Relaxed structures from a DFT study of a Si dangling bond (backed by one Ge, one O and one Si) near the interface of HfO2/SiO2 on Si0.75Ge0.25(001) strained to Si

They can include metastable forms and reference structures, such as a clean host or a free molecule. Learned potentials proposed many of the starting structures, and made any amorphous part.

A reaction's end (Ge22H4Hf33O130Si100), relaxed in r2SCAN:
289
Lattice="10.8885 0 0 0 10.8885 0 1.0626 -0.3853 38.1647" pbc="T T T"
O 2.844 2.767 0.077
O 8.314 8.136 0.126
Si 4.051 3.865 0.221
Si 9.479 9.273 0.199
Si 1.596 1.75 0.326
Si 2.003 7.06 0.291
Si 4.074 9.39 0.273
Si 7.207 6.982 0.4
Si 7.506 1.803 0.484
Si 9.146 3.571 0.48
Ge 2.831 0.057 1.534
Si 0.249 8.14 1.493
Si 8.518 0.053 1.633
Si 5.68 2.776 1.603
Si 3.074 5.508 1.636
Ge 5.591 8.183 1.626
Ge 8.307 5.389 1.727
Ge 0.069 2.756 1.762
Si 4.297 1.376 2.929
Ge 1.56 4.213 2.991
Si 9.814 6.79 2.95
Si 1.524 9.523 2.963
Ge 7.023 9.616 2.964
Si 6.919 4.092 3.128
Si 4.339 6.808 3.106
Si 9.769 1.294 3.171
Ge 2.936 2.737 4.346
Ge 8.41 8.159 4.335
Si 5.615 0.044 4.366
Si 8.348 2.715 4.422
Si 0.203 5.509 4.426
Si 2.914 8.201 4.363
Si 0.263 -0.045 4.462
Si 5.655 5.473 4.507
Si 6.975 1.37 5.747
Si 1.566 6.855 5.747
Si 1.594 1.369 5.792
Si 4.26 4.105 5.775
Si 9.738 4.097 5.771
Si 7.053 6.83 5.809
Si 9.744 9.518 5.764
Si 4.288 9.55 5.76
Ge 8.357 0.002 7.124
Si 0.214 2.732 7.146
Ge 5.611 2.72 7.14
Ge 2.905 5.48 7.148
Si 5.67 8.195 7.143
Si 2.969 0.046 7.158
Si 8.414 5.472 7.165
Ge 11.07 8.149 7.164
Si 9.739 1.368 8.508
Si 1.546 4.1 8.538
Ge 6.999 4.122 8.536
Si 4.331 6.817 8.512
Si 7.011 9.535 8.549
Ge 1.568 9.574 8.532
Si 4.293 1.373 8.583
Si 9.727 6.798 8.595
Si 5.694 0.027 9.924
Si 11.033 0.01 9.905
Ge 8.361 2.692 9.933
Si 2.946 2.791 9.901
Si 11.101 5.442 9.94
Si 5.624 5.47 9.935
Ge 2.989 8.18 9.911
Si 8.358 8.184 9.934
Si 1.54 1.405 11.137
Si 9.701 4.103 11.272
Si 1.617 6.796 11.274
Si 6.969 6.841 11.277
Si 9.692 9.54 11.344
Si 4.367 9.568 11.277
Si 7.006 1.334 11.389
Si 4.309 4.111 11.358
Ge 2.944 0.104 12.498
Ge 11.065 2.686 12.562
Si 11.154 8.177 12.598
Si 5.66 2.721 12.749
Si 2.972 5.519 12.711
Ge 8.299 5.461 12.666
Ge 5.654 8.184 12.745
Si 8.349 -0.018 12.806
Si 10.065 6.529 13.837
Ge 1.488 4.161 13.931
Si 1.638 9.585 13.869
Si 9.768 1.337 14.066
Si 4.246 1.361 14.059
Si 6.988 4.075 14.153
Si 4.227 6.907 14.196
Ge 6.94 9.59 14.333
H 9.256 7.725 14.779
Si 2.602 2.545 15.212
Si 0.536 0.181 15.286
Si 8.724 2.98 15.343
Si 5.851 5.738 15.424
Si 3.232 8.763 15.364
Si 4.979 10.462 15.407
Si 11.009 5.286 15.531
O 1.565 1.375 15.724
O 9.802 4.108 15.829
O 7.141 6.7 15.796
Si 8.082 8.001 15.77
O 3.058 3.301 16.577
O 8.161 2.189 16.666
O 11.163 10.248 16.691
H 5.261 -0.009 16.81
O 2.446 8.652 16.832
O 5.172 5.434 16.876
O 8.808 8.099 17.218
Si 1.244 9.372 17.677
Si 2.589 3.392 18.12
O 6.469 3.538 18.073
Si 7.857 2.706 18.169
O 10 5.915 18.216
O 1.062 3.978 18.257
Si 5.324 4.659 18.28
Si 9.761 7.501 18.413
O 11.176 8.276 18.39
O 9.222 3.457 18.67
O 2.684 1.918 18.758
O 3.827 4.241 18.776
Si 10.494 4.484 18.831
O 1.934 10.283 18.826
O 7.456 1.48 19.122
O 5.954 5.582 19.456
Si 2.054 0.768 19.682
O 8.983 7.742 19.84
O 11.443 1.29 20.054
O 6.669 10.058 20.152
Si 7.53 0.537 20.419
O 10.723 4.721 20.404
O 9.125 0.249 20.618
O 2.916 0.563 21.031
Si 6.383 5.186 20.971
Si 10.388 1.031 21.225
O 7.825 4.526 21.247
Si 9.182 7.99 21.431
Hf 5.992 8.791 21.485
O 5.274 4.155 21.593
O 6.382 6.656 21.681
O 7.064 1.207 21.806
O 3.237 5.75 21.828
O 10.35 8.956 21.782
Hf 9.706 4.455 22.006
O 4.141 8.219 22.047
O 10.022 2.409 22.076
O 2.844 3.131 22.323
O 9.315 6.574 22.272
O 1.54 7.694 22.317
O 7.841 8.568 22.254
Si 3.878 4.357 22.351
O 11.056 0.28 22.5
Si 3.002 7.177 22.536
O 5.38 10.27 22.741
Hf 3.139 1.025 22.94
O 11.284 4.806 23.317
Hf 0.691 9.231 23.301
Hf 7.568 6.626 23.514
O 2.584 9.948 23.454
Hf 6.571 0.84 23.696
O 4.892 1.945 23.745
O 1.59 1.806 23.903
O 3.831 4.588 24.01
O 6.458 4.993 23.984
Hf 10.431 1.531 24.125
O 8.849 4.852 24.127
O 8.402 1.968 24.173
O 3.335 7.197 24.212
O 5.866 7.603 24.214
Hf 1.839 3.819 24.34
Hf 4.43 9.186 24.296
O 11.455 7.819 24.83
Hf 10.421 6.024 24.9
O 10.63 10.591 24.898
O 8.722 7.444 24.961
Hf 5.027 5.908 25.149
O 6.216 10.135 25.052
O 3.712 0.321 25.228
Hf 7.493 3.592 25.178
O 10.993 3.061 25.423
O 1.371 5.469 25.634
O 6.57 1.658 25.708
Hf 4.531 2.184 25.882
O 2.709 3.002 26.065
O 5.577 3.997 26.096
Hf 2.148 7.305 26.177
O 3.707 8.759 26.198
O 6.693 6.256 26.485
O 3.75 6.009 26.673
O 8.596 9.758 26.688
O 9.783 5.982 26.776
Hf 6.812 -0.258 26.918
O 1.449 0.763 27.013
Hf 8.289 7.573 26.952
O 1.272 9.107 27.035
Hf 10.514 10.408 26.954
O 7.987 3.742 27.07
Hf 3.012 10.461 27.072
O 9.917 1.44 27.194
Hf 0.931 2.702 27.321
O 4.683 0.88 27.518
O 6.486 8.802 27.718
Hf 6.501 4.902 28.055
O 1.937 6.891 28.237
O 9.963 7.932 28.187
O 7.259 1.119 28.352
O 10.382 3.899 28.364
Hf 8.869 2.481 28.539
O 2.232 3.777 28.483
O 4.895 3.657 28.62
Hf 3.371 5.457 28.657
O 8.014 6.158 28.712
Hf 9.946 5.839 28.915
O 5.216 6.375 29.009
O 2.761 9.707 29.033
O 10.611 10.321 29.036
Hf 0.824 8.497 29.142
Hf 5.59 1.867 29.363
O 0.915 1.853 29.509
Hf 5.757 8.314 29.549
O 7.29 3.454 29.564
O 5.403 10.469 29.82
O 3.721 1.492 30.057
O 11.061 6.921 30.277
O 9.269 1.866 30.435
Hf 2.348 2.953 30.361
O 2.896 5.097 30.543
O 7.374 8.189 30.525
Hf 10.891 0.475 30.747
Hf 3.601 10.348 30.682
O 9.527 4.652 30.894
O 4.394 8.454 31.049
O 0.906 9.346 31.049
O 5.841 2.49 31.396
Hf 7.919 3.228 31.554
O 1.938 0.841 31.76
O 1.043 3.672 31.811
Si 10.565 4.488 32.113
Si 7.7 8.389 32.095
O 3.49 3.363 32.232
O 7.062 4.915 32.225
Hf 11.153 7.852 32.301
O 9.87 0.079 32.437
O 2.381 7.196 32.418
O 9.16 7.827 32.364
O 7.451 9.937 32.466
Hf 2.501 5.168 32.618
Si 4.822 2.585 32.671
O 7.793 1.69 32.788
O 11.222 5.796 32.783
O 6.487 7.576 32.91
O 3.202 9.821 32.859
O 4.253 1.099 33.041
Si 8.396 0.23 33.078
Si 2.739 0.459 33.148
O 4.712 5.926 33.096
Hf 4.042 7.934 33.118
O 9.74 3.57 33.209
Si 6.362 5.922 33.242
O 5.433 3.305 34.002
O 11.189 8.708 34.09
O 1.914 0.766 34.465
O 2.426 5.172 34.58
O 8.249 0.045 34.701
O 7.174 5.823 34.654
Si 9.964 3.418 34.871
O 3.403 7.587 34.974
O 11.494 2.871 35.204
O 8.774 2.489 35.411
O 9.626 4.898 35.412
O 9.249 7.455 35.393
O 3.476 2.531 35.477
Si 5.103 2.784 35.529
Si 10.748 8.123 35.519
Si 1.944 1.951 35.582
Si 8.478 6.045 35.61
Si 2.426 6.425 35.599
Si 7.792 1.221 35.71
O 6.179 1.549 35.665
O 11.808 6.957 35.881
O 5.44 3.782 36.778
O 10.809 9.2 36.766
O 1.849 1.264 37.045
O 2.838 5.851 37.068
O 7.865 5.972 37.112
O 8.116 0.755 37.213
H 5.791 9.577 37.231
H 10.71 3.623 37.329
O 4.024 7.905 37.962

A reaction's end (Ge22H4Hf33O130Si100), relaxed in r2SCAN:
289
Lattice="10.8885 0 0 0 10.8885 0 1.0626 -0.3853 38.1647" pbc="T T T"
O 2.837 2.776 0.081
O 8.306 8.144 0.127
Si 4.044 3.872 0.223
Si 9.472 9.279 0.2
Si 1.589 1.759 0.33
Si 1.994 7.069 0.292
Si 4.063 9.4 0.277
Si 7.2 6.989 0.401
Si 7.498 1.811 0.487
Si 9.137 3.581 0.484
Ge 2.822 0.066 1.541
Si 0.239 8.147 1.499
Si 8.51 0.061 1.634
Si 5.672 2.783 1.608
Si 3.066 5.518 1.636
Ge 5.581 8.191 1.626
Ge 8.298 5.398 1.733
Ge 0.06 2.765 1.764
Si 4.289 1.385 2.937
Ge 1.549 4.226 2.991
Si 9.803 6.8 2.96
Si 1.514 9.532 2.969
Ge 7.013 9.624 2.965
Si 6.909 4.1 3.134
Si 4.329 6.817 3.108
Si 9.759 1.304 3.174
Ge 2.924 2.751 4.348
Ge 8.396 8.171 4.343
Si 5.609 0.05 4.372
Si 8.339 2.723 4.428
Si 0.195 5.518 4.433
Si 2.905 8.209 4.369
Si 0.251 -0.035 4.467
Si 5.643 5.483 4.511
Si 1.58 1.386 5.793
Si 6.971 1.375 5.755
Si 4.248 4.115 5.78
Si 9.726 4.107 5.779
Si 7.036 6.842 5.818
Si 1.559 6.864 5.755
Si 9.733 9.528 5.771
Si 4.28 9.558 5.767
Ge 8.352 0.009 7.139
Ge 5.6 2.726 7.139
Si 2.959 0.064 7.151
Si 0.201 2.743 7.158
Ge 2.897 5.489 7.16
Si 8.399 5.484 7.169
Si 5.653 8.202 7.163
Ge 11.059 8.158 7.169
Si 9.733 1.378 8.529
Ge 6.983 4.131 8.535
Si 4.313 6.824 8.541
Ge 1.558 9.599 8.521
Si 4.284 1.379 8.584
Si 1.534 4.115 8.55
Si 9.713 6.807 8.599
Si 7.005 9.54 8.563
Si 5.683 0.035 9.929
Si 11.035 0.013 9.922
Ge 8.341 2.706 9.937
Si 2.938 2.798 9.901
Ge 2.96 8.212 9.915
Si 5.62 5.469 9.954
Si 11.084 5.456 9.951
Si 8.352 8.187 9.952
Si 1.561 1.402 11.153
Si 9.677 4.116 11.28
Si 6.98 6.822 11.296
Si 1.55 6.868 11.279
Si 4.371 9.561 11.283
Si 6.988 1.35 11.393
Si 4.287 4.107 11.37
Si 9.689 9.55 11.362
Ge 2.958 0.092 12.522
Ge 11.027 2.641 12.55
Si 2.966 5.601 12.645
Ge 8.345 5.486 12.712
Ge 5.672 8.181 12.745
Si 11.078 8.175 12.694
Si 8.319 -0.023 12.793
Si 5.655 2.729 12.778
Ge 1.194 4.461 13.696
Si 1.648 9.578 13.885
Si 4.381 1.215 14.089
Si 9.737 1.313 14.077
Si 9.838 6.757 14.111
H 2.491 3.371 14.224
Si 6.992 4.091 14.163
Si 4.229 6.897 14.188
Ge 7.076 9.467 14.34
Si 0.53 0.167 15.283
Si 2.794 2.348 15.305
Si 8.71 2.971 15.35
Si 5.846 5.74 15.443
Si 3.259 8.742 15.365
Si 5.113 10.319 15.424
Si 10.984 5.282 15.568
Si 8.304 7.775 15.601
O 1.508 1.442 15.653
O 9.786 4.101 15.843
O 7.072 6.732 15.867
O 3.049 3.293 16.577
O 8.164 2.174 16.675
O 11.224 10.276 16.719
H 5.331 -0.092 16.821
O 2.479 8.639 16.837
O 5.122 5.397 16.868
O 8.908 8.036 17.117
Si 1.281 9.356 17.689
Si 2.594 3.366 18.136
O 6.483 3.548 18.063
Si 7.862 2.701 18.174
O 10.041 5.888 18.206
O 1.073 3.944 18.273
Si 5.321 4.649 18.278
Si 9.792 7.483 18.366
O 11.213 8.254 18.385
O 2.695 1.874 18.727
O 9.232 3.44 18.68
O 3.833 4.204 18.79
Si 10.507 4.463 18.842
O 1.971 10.246 18.854
O 7.44 1.489 19.133
O 5.941 5.576 19.454
Si 2.076 0.743 19.69
O 9.004 7.733 19.794
O 0.577 1.27 20.055
O 6.669 10.058 20.146
Si 7.536 0.532 20.417
O 10.737 4.707 20.411
O 9.135 0.247 20.592
O 2.942 0.566 21.037
Si 6.382 5.179 20.965
Si 10.395 1.021 21.216
O 7.825 4.518 21.236
Si 9.193 7.978 21.389
Hf 5.996 8.789 21.475
O 5.279 4.145 21.593
O 6.38 6.649 21.674
O 7.085 1.192 21.813
O 3.248 5.744 21.825
O 10.361 8.941 21.756
Hf 9.705 4.446 22.005
O 4.145 8.218 22.045
O 10.027 2.399 22.066
O 9.316 6.566 22.241
O 7.853 8.559 22.219
O 2.848 3.128 22.328
O 1.546 7.683 22.313
Si 3.885 4.352 22.353
O 11.05 0.267 22.496
Si 3.01 7.172 22.532
O 5.39 10.265 22.739
Hf 3.147 1.021 22.951
O 11.286 4.8 23.314
Hf 0.691 9.22 23.288
O 2.583 9.942 23.45
Hf 7.578 6.626 23.497
Hf 6.577 0.836 23.699
O 4.902 1.945 23.744
O 1.589 1.8 23.897
O 3.836 4.586 24.011
O 6.466 4.996 23.979
Hf 10.433 1.525 24.118
O 8.854 4.853 24.116
O 8.406 1.971 24.17
O 3.342 7.193 24.207
O 5.875 7.603 24.203
Hf 1.842 3.815 24.336
Hf 4.435 9.181 24.287
O 11.459 7.814 24.823
Hf 10.426 6.02 24.898
O 10.63 10.587 24.894
O 8.727 7.441 24.95
Hf 5.035 5.91 25.144
O 6.217 10.134 25.054
O 3.713 0.324 25.217
Hf 7.498 3.594 25.175
O 10.995 3.057 25.42
O 1.375 5.466 25.632
O 6.577 1.657 25.708
Hf 4.538 2.185 25.881
O 2.713 2.997 26.061
O 5.583 3.998 26.09
Hf 2.152 7.303 26.171
O 3.711 8.759 26.19
O 6.695 6.258 26.483
O 3.756 6.009 26.669
O 8.597 9.755 26.684
O 9.784 5.98 26.771
Hf 6.813 -0.259 26.919
Hf 8.292 7.573 26.945
Hf 10.516 10.406 26.949
O 1.45 0.761 27.007
O 1.275 9.105 27.029
O 7.991 3.743 27.067
Hf 3.014 10.46 27.064
O 9.918 1.438 27.194
Hf 0.933 2.7 27.317
O 4.685 0.875 27.512
O 6.487 8.801 27.717
Hf 6.504 4.902 28.052
O 1.94 6.889 28.232
O 9.968 7.931 28.18
O 7.26 1.119 28.352
O 10.384 3.899 28.362
Hf 8.871 2.481 28.537
O 2.235 3.775 28.479
O 4.899 3.654 28.612
Hf 3.373 5.456 28.652
O 8.017 6.159 28.709
Hf 9.949 5.84 28.911
O 5.218 6.373 29.008
O 2.764 9.707 29.025
O 10.613 10.319 29.033
Hf 0.828 8.497 29.137
Hf 5.591 1.866 29.363
O 0.917 1.852 29.505
Hf 5.757 8.314 29.547
O 7.292 3.455 29.562
O 5.402 10.471 29.819
O 3.721 1.494 30.054
O 11.062 6.923 30.273
O 9.271 1.867 30.432
Hf 2.348 2.954 30.359
O 2.897 5.098 30.539
O 7.374 8.192 30.524
Hf 10.891 0.475 30.743
Hf 3.599 10.349 30.678
O 9.528 4.654 30.892
O 4.393 8.455 31.046
O 0.911 9.348 31.045
O 5.842 2.492 31.395
Hf 7.92 3.23 31.552
O 1.938 0.844 31.758
O 1.044 3.674 31.81
Si 10.566 4.491 32.111
Si 7.7 8.391 32.094
O 3.491 3.366 32.229
O 7.062 4.916 32.225
Hf 11.153 7.855 32.299
O 9.871 0.079 32.434
O 2.381 7.198 32.416
O 9.161 7.829 32.36
O 7.451 9.938 32.466
Hf 2.502 5.17 32.616
Si 4.823 2.588 32.67
O 7.795 1.692 32.785
O 11.223 5.8 32.78
O 6.487 7.577 32.908
O 3.202 9.824 32.857
O 4.253 1.103 33.041
Si 8.397 0.232 33.077
Si 2.739 0.463 33.147
O 4.712 5.929 33.094
Hf 4.043 7.937 33.115
O 9.741 3.573 33.209
Si 6.362 5.924 33.241
O 5.431 3.309 34.002
O 11.187 8.711 34.088
O 1.914 0.769 34.464
O 2.426 5.177 34.578
O 8.25 0.05 34.701
O 7.172 5.826 34.654
Si 9.964 3.422 34.871
O 3.403 7.591 34.972
O 11.492 2.874 35.206
O 8.772 2.494 35.41
O 9.625 4.902 35.412
O 9.246 7.459 35.392
O 3.474 2.534 35.478
Si 5.101 2.788 35.529
Si 10.746 8.127 35.518
Si 1.942 1.953 35.582
Si 8.476 6.049 35.61
Si 2.425 6.43 35.598
Si 7.79 1.226 35.709
O 6.178 1.553 35.663
O 11.806 6.961 35.878
O 5.437 3.784 36.779
O 10.806 9.203 36.766
O 1.847 1.267 37.047
O 2.835 5.859 37.068
O 7.863 5.975 37.112
O 8.112 0.763 37.214
H 5.778 9.59 37.236
H 10.699 3.633 37.332
O 4.01 7.919 37.964

A reaction's end (Ge22H4Hf33O130Si100), relaxed in r2SCAN:
289
Lattice="10.8885 0 0 0 10.8885 0 1.0626 -0.3853 38.1647" pbc="T T T"
O 2.844 2.78 0.08
O 8.313 8.149 0.126
Si 4.051 3.876 0.219
Si 9.479 9.284 0.195
Si 1.597 1.761 0.327
Si 2.001 7.07 0.291
Si 4.072 9.402 0.273
Si 7.207 6.993 0.398
Si 7.506 1.815 0.485
Si 9.147 3.585 0.481
Ge 2.832 0.07 1.535
Si 0.247 8.154 1.493
Si 8.52 0.065 1.631
Si 5.681 2.789 1.603
Si 3.075 5.52 1.635
Ge 5.591 8.195 1.624
Ge 8.306 5.403 1.727
Ge 0.07 2.768 1.761
Si 4.298 1.39 2.931
Ge 1.561 4.225 2.99
Si 9.81 6.806 2.952
Si 1.524 9.537 2.963
Ge 7.023 9.629 2.962
Si 6.919 4.106 3.129
Si 4.339 6.821 3.105
Si 9.77 1.308 3.171
Ge 8.405 8.174 4.34
Si 5.618 0.058 4.365
Si 8.349 2.729 4.421
Ge 2.937 2.751 4.35
Si 0.204 5.526 4.42
Si 2.916 8.216 4.362
Si 0.265 -0.03 4.463
Si 5.654 5.488 4.509
Si 6.978 1.385 5.746
Si 1.567 6.869 5.742
Si 1.595 1.383 5.797
Si 4.261 4.12 5.78
Si 9.739 4.118 5.766
Si 7.043 6.846 5.818
Si 9.746 9.534 5.764
Si 4.291 9.566 5.76
Ge 8.362 0.02 7.123
Ge 5.615 2.732 7.141
Si 0.218 2.759 7.143
Ge 2.904 5.5 7.149
Si 2.976 0.06 7.16
Si 8.41 5.485 7.164
Si 5.659 8.213 7.159
Ge 11.073 8.162 7.159
Si 9.739 1.402 8.5
Si 1.552 4.121 8.543
Ge 7.001 4.135 8.538
Si 4.314 6.834 8.533
Ge 1.576 9.58 8.527
Si 4.298 1.387 8.587
Si 9.726 6.815 8.587
Si 7.014 9.557 8.551
Si 5.7 0.042 9.933
Si 11.062 0.053 9.873
Ge 8.361 2.709 9.942
Si 2.96 2.816 9.903
Si 11.079 5.448 9.937
Si 5.625 5.484 9.935
Si 8.361 8.198 9.928
Ge 2.969 8.195 9.952
Si 1.557 1.432 11.136
Si 9.705 4.107 11.286
Si 1.59 6.761 11.308
Si 6.967 6.857 11.27
Si 4.386 9.575 11.293
Si 9.684 9.618 11.294
Si 7.009 1.356 11.404
Si 4.32 4.129 11.372
Ge 3.008 0.17 12.492
Si 0.391 8.381 12.489
Ge 11.078 2.688 12.571
Ge 8.307 5.479 12.644
Si 2.966 5.506 12.736
Si 8.351 -0.003 12.815
Si 5.684 2.752 12.782
Ge 5.678 8.191 12.761
H 10.285 7.907 13.681
Si 1.724 9.667 13.881
Ge 1.504 4.131 13.957
Si 9.779 1.347 14.078
Si 4.313 1.358 14.104
Si 7.016 4.123 14.184
Si 4.225 6.901 14.188
Si 9.657 6.554 14.267
Ge 7.065 9.503 14.345
Si 2.635 2.529 15.233
Si 0.547 0.193 15.303
Si 8.767 3.009 15.369
Si 3.289 8.766 15.367
Si 5.088 10.418 15.405
Si 5.801 5.744 15.475
Si 11.117 5.293 15.61
O 1.583 1.375 15.745
Si 8.206 7.783 15.679
O 9.864 4.106 15.88
O 6.94 6.804 15.978
O 3.064 3.288 16.603
O 8.17 2.205 16.667
O 11.188 10.228 16.688
H 5.329 -0.04 16.812
O 2.481 8.658 16.819
O 5.076 5.333 16.874
O 8.874 8.049 17.157
Si 1.266 9.343 17.674
Si 2.584 3.351 18.144
O 6.465 3.519 18.093
Si 7.855 2.691 18.179
O 10.001 5.878 18.224
O 1.055 3.927 18.278
Si 5.295 4.616 18.298
Si 9.782 7.474 18.384
O 11.211 8.231 18.373
O 9.218 3.428 18.701
O 2.681 1.866 18.751
O 3.814 4.184 18.831
Si 10.494 4.454 18.845
O 1.939 10.24 18.841
O 7.453 1.449 19.109
O 5.93 5.564 19.453
Si 2.052 0.729 19.69
O 9.003 7.738 19.812
O 11.44 1.255 20.055
O 6.657 10.043 20.148
Si 7.523 0.518 20.415
O 10.731 4.703 20.415
O 9.117 0.23 20.621
O 2.911 0.539 21.041
Si 6.374 5.172 20.965
Si 10.381 1.011 21.225
O 7.818 4.514 21.24
Si 9.184 7.975 21.407
Hf 5.986 8.776 21.478
O 5.272 4.139 21.597
O 6.372 6.641 21.675
O 7.056 1.196 21.799
O 3.236 5.736 21.83
O 10.349 8.94 21.776
Hf 9.698 4.439 22.004
O 10.018 2.393 22.072
O 4.134 8.209 22.051
O 7.841 8.551 22.232
O 2.839 3.118 22.326
O 9.309 6.56 22.253
O 1.535 7.677 22.321
Si 3.875 4.343 22.352
O 11.048 0.264 22.504
Si 2.998 7.163 22.537
O 5.38 10.256 22.738
Hf 3.133 1.012 22.948
O 11.277 4.793 23.317
Hf 0.685 9.216 23.3
Hf 7.568 6.616 23.501
O 2.577 9.934 23.459
Hf 6.566 0.831 23.69
O 4.889 1.936 23.742
O 1.582 1.795 23.904
O 3.828 4.575 24.012
O 6.456 4.985 23.983
Hf 10.425 1.52 24.123
O 8.846 4.844 24.121
O 8.396 1.961 24.168
O 3.333 7.183 24.213
O 5.866 7.593 24.207
Hf 1.834 3.809 24.338
Hf 4.428 9.173 24.29
O 11.45 7.808 24.832
Hf 10.418 6.013 24.898
O 10.624 10.581 24.899
O 8.718 7.433 24.953
Hf 5.025 5.9 25.146
O 6.21 10.128 25.051
O 3.705 0.317 25.223
Hf 7.489 3.584 25.176
O 10.987 3.052 25.424
O 1.367 5.459 25.634
O 6.567 1.651 25.705
Hf 4.528 2.178 25.878
O 2.705 2.992 26.065
O 5.575 3.99 26.096
Hf 2.145 7.296 26.175
O 3.704 8.752 26.194
O 6.687 6.252 26.485
O 3.748 6.002 26.673
O 8.591 9.75 26.684
O 9.777 5.975 26.773
Hf 6.808 -0.263 26.914
Hf 8.286 7.567 26.945
O 1.443 0.755 27.013
O 1.27 9.101 27.032
Hf 10.51 10.399 26.953
O 7.984 3.737 27.068
Hf 3.009 10.455 27.065
O 9.912 1.431 27.195
Hf 0.928 2.695 27.319
O 4.678 0.875 27.515
O 6.48 8.799 27.716
Hf 6.498 4.897 28.053
O 1.933 6.884 28.235
O 9.963 7.927 28.18
O 7.253 1.114 28.35
O 10.378 3.893 28.363
Hf 8.864 2.475 28.537
O 2.228 3.772 28.483
O 4.891 3.654 28.621
Hf 3.369 5.452 28.656
O 8.011 6.154 28.711
Hf 9.943 5.835 28.911
O 5.213 6.372 29.01
O 2.76 9.701 29.028
O 10.607 10.315 29.037
Hf 0.823 8.493 29.138
Hf 5.585 1.862 29.361
O 0.912 1.848 29.51
Hf 5.754 8.311 29.547
O 7.287 3.45 29.563
O 5.397 10.466 29.82
O 3.717 1.488 30.057
O 11.055 6.919 30.276
O 9.265 1.862 30.433
Hf 2.345 2.95 30.361
O 2.892 5.095 30.543
O 7.373 8.192 30.524
Hf 10.887 0.471 30.745
Hf 3.594 10.344 30.679
O 9.525 4.648 30.894
O 4.391 8.451 31.048
O 0.91 9.343 31.047
O 5.839 2.486 31.396
Hf 7.916 3.225 31.551
O 1.936 0.839 31.762
O 1.042 3.669 31.813
Si 10.563 4.486 32.112
Si 7.699 8.389 32.094
O 3.489 3.362 32.232
O 7.061 4.912 32.225
Hf 11.151 7.85 32.297
O 9.869 0.076 32.438
O 2.38 7.194 32.418
O 9.159 7.827 32.363
O 7.449 9.936 32.471
Hf 2.499 5.166 32.617
Si 4.821 2.583 32.671
O 7.793 1.69 32.789
O 11.22 5.795 32.781
O 6.486 7.574 32.907
O 3.201 9.82 32.86
O 4.252 1.1 33.046
Si 8.395 0.23 33.08
Si 2.738 0.459 33.149
O 4.711 5.925 33.097
Hf 4.042 7.933 33.115
O 9.74 3.57 33.211
Si 6.361 5.921 33.24
O 5.432 3.306 34.001
O 11.19 8.708 34.086
O 1.915 0.767 34.467
O 2.424 5.175 34.581
O 8.249 0.048 34.705
O 7.174 5.824 34.653
Si 9.964 3.421 34.871
O 3.404 7.59 34.974
O 11.493 2.873 35.207
O 8.774 2.493 35.415
O 9.626 4.901 35.413
O 9.249 7.459 35.393
O 3.476 2.535 35.48
Si 5.103 2.788 35.528
Si 10.748 8.127 35.516
Si 1.944 1.954 35.581
Si 8.478 6.049 35.608
Si 2.426 6.429 35.598
Si 7.792 1.226 35.711
O 6.179 1.554 35.668
O 11.808 6.962 35.884
O 5.44 3.788 36.775
O 10.808 9.207 36.762
O 1.85 1.269 37.047
O 2.839 5.859 37.069
O 7.865 5.979 37.111
O 8.116 0.763 37.216
H 5.788 9.588 37.231
H 10.712 3.639 37.331
O 4.02 7.918 37.965
